Relaxed point defects in SrMnSiO5 (P-1)

Each is one defect in a periodic cell, named by the atoms that it adds and removes. Nearby atoms may have rearranged, and its site needn't be the most stable one. Unless it was free, the lattice is the bulk crystal's, which may come from another functional.

One O vacancy (Mn16O79Si16Sr16), relaxed in r2SCAN:
127
Lattice="-4.4521 -8.0831 6.3186 -9.4336 -2.5233 -6.3135 17.1958 -8.0836 6.3161" pbc="T T T"
O -7.016 -2.639 -4.03
Mn -8.164 -3.92 -3.168
O -6.534 -4.814 -2.499
O -1.118 -4.793 -2.512
O -3.931 -5.177 -2.313
Sr -7.656 -6.982 -1.8
Sr -2.271 -6.94 -1.786
O -9.797 -8.076 -1.71
O -4.385 -8.099 -1.694
O -2.838 -2.81 -1.717
Si 0.155 -4.922 -1.478
Si -5.284 -4.897 -1.426
O -0.152 -6.303 -0.666
O -12.082 -8.846 -0.518
O -6.64 -8.84 -0.495
O -1.208 -8.83 -0.548
O 4.216 -8.825 -0.464
O -5.655 -6.173 -0.475
O 0.306 -3.589 -0.545
O -5.12 -3.525 -0.548
Mn -10.403 -7.952 0.002
Mn -5.001 -7.932 0.019
Mn 5.852 -7.939 0.036
Mn -3.465 -2.644 -0.009
Mn 0.406 -7.966 0.091
O -9.721 -9.731 0.438
O -4.332 -9.681 0.502
O 1.107 -9.718 0.465
O 6.501 -9.7 0.501
O 2.087 -7.065 0.502
O -3.353 -7.048 0.544
O -2.812 -4.407 0.476
O 2.62 -4.418 0.459
Si -10.116 -10.992 1.395
Si -4.713 -10.98 1.416
Si 0.72 -10.998 1.406
Si 6.12 -10.997 1.421
Si -3.189 -5.681 1.431
Si 2.235 -5.696 1.402
O -5.646 -7.755 1.721
O 5.204 -7.775 1.734
O 1.324 -2.499 1.695
Sr 8.498 -8.956 1.802
Sr -7.752 -8.929 1.793
Sr -2.348 -8.926 1.837
Sr 3.077 -8.924 1.84
Sr -0.809 -3.627 1.807
Sr 4.596 -3.627 1.788
O -0.224 -7.851 1.863
O -6.07 -10.698 2.296
O -0.639 -10.717 2.286
O 4.763 -10.71 2.298
O -4.536 -5.396 2.324
O 0.868 -5.418 2.262
O 6.274 -5.382 2.319
O -8.87 -11.091 2.478
O -3.458 -11.112 2.477
O 1.964 -11.106 2.483
O 7.373 -11.116 2.483
O -1.923 -5.797 2.471
O 3.478 -5.797 2.482
Mn -7.229 -11.981 3.145
Mn -1.788 -11.998 3.136
Mn 3.612 -11.994 3.155
Mn -0.287 -6.678 3.177
Mn 5.128 -6.672 3.173
O -0.155 -12.916 3.819
O 5.264 -12.889 3.826
O -4.065 -7.589 3.841
O 6.774 -7.556 3.837
O 1.381 -7.534 3.863
O -2.937 -13.302 3.967
O 2.458 -13.272 4.013
O 7.874 -13.276 4.017
O 3.984 -7.955 4.037
O 9.394 -7.918 4.014
O 12.14 -7.401 3.999
O -1.457 -7.96 4.055
Sr -1.242 -15.055 4.541
Sr -5.173 -9.754 4.52
Sr 0.237 -9.704 4.499
Sr 5.667 -9.733 4.503
Sr 11.082 -9.702 4.494
O 2.021 -16.197 4.643
Sr 4.139 -15.034 4.552
O -1.867 -10.911 4.594
O 3.547 -10.892 4.601
O 8.981 -10.892 4.59
Si 1.102 -12.985 4.891
Si 6.517 -12.99 4.896
Si -2.811 -7.686 4.917
Si 2.627 -7.672 4.917
Si 8.033 -7.669 4.891
Si 13.453 -7.653 4.945
O 0.73 -14.268 5.838
O 1.251 -11.611 5.764
O 6.686 -11.608 5.759
O -3.184 -8.992 5.834
O 2.242 -8.972 5.828
O 7.672 -8.969 5.81
O 13.075 -8.969 5.833
O 6.134 -14.247 5.867
Mn -2.501 -10.744 6.304
Mn 2.897 -10.716 6.302
Mn 8.337 -10.722 6.293
O 3.552 -12.473 6.8
O 8.975 -12.477 6.8
O -0.858 -9.839 6.829
O 4.547 -9.806 6.821
O 9.985 -9.831 6.823
O 15.384 -9.831 6.835
O 3.049 -15.112 6.902
O 8.437 -15.115 6.875
Si 3.19 -13.734 7.774
Si 8.595 -13.748 7.754
O 6.186 -15.981 7.987
Sr 5.572 -11.677 8.046
O 7.704 -10.551 7.994
O 13.109 -10.564 8.017
O 2.264 -10.55 8.009
Sr 10.985 -11.711 8.103
O 7.233 -13.451 8.649
O 9.837 -13.838 8.838
O 4.438 -13.78 8.867
Mn 6.078 -14.768 9.406
Mn 11.502 -14.759 9.498
O 10.323 -16.034 10.339
